Relaxed crystal structures

Li2TcF6 (P-31m), relaxed in r2SCAN:
{"group": "P-31m", "cell": {"a": 4.907, "c": 4.494}, "sites": [["Li", "2c", "1/3", "2/3", 0], ["Tc", "1b", 0, 0, 0.5], ["F", "6k", 0.3234, 0, 0.2486]]}

NaTcF6 (R-3), relaxed in r2SCAN:
{"group": "R-3", "cell": {"a": 5.254, "c": 14.86}, "sites": [["Tc", "3a", 0, 0, 0], ["Na", "3b", 0, 0, 0.5], ["F", "18f", 0.2791, 0.296, 0.0747]]}

KTcF6 (R-3), relaxed in r2SCAN:
{"group": "R-3", "cell": {"a": 7.418, "c": 7.36}, "sites": [["Tc", "3a", 0, 0, 0], ["K", "3b", 0, 0, 0.5], ["F", "18f", 0.1635, 0.2286, 0.1509]]}

ZnTcF6 (R-3), relaxed in r2SCAN:
{"group": "R-3", "cell": {"a": 5.075, "c": 13.817}, "sites": [["Tc", "3a", 0, 0, 0], ["Zn", "3b", 0, 0, 0.5], ["F", "18f", 0.2947, 0.3261, 0.0817]]}

CuTcF6 (P-1), relaxed in r2SCAN:
{"group": "P-1", "cell": {"a": 5.46, "b": 5.555, "c": 5.332, "alpha": 55.72, "beta": 55.34, "gamma": 53.11}, "sites": [["Tc", "1a", 0, 0, 0], ["Cu", "1h", 0.5, 0.5, 0.5], ["F", "2i", 0.3802, 0.0862, 0.7682], ["F", "2i", 0.7515, 0.3835, 0.1148], ["F", "2i", 0.1091, 0.7472, 0.392]]}

Na2TcF6 (P42/mnm), relaxed in r2SCAN:
{"group": "P4_2/mnm", "cell": {"a": 5.01, "c": 10.001}, "sites": [["Na", "4e", 0, 0, 0.336], ["Tc", "2a", 0, 0, 0], ["F", "4f", 0.2744, 0.2744, 0], ["F", "8j", 0.3154, 0.3154, 0.3561]]}
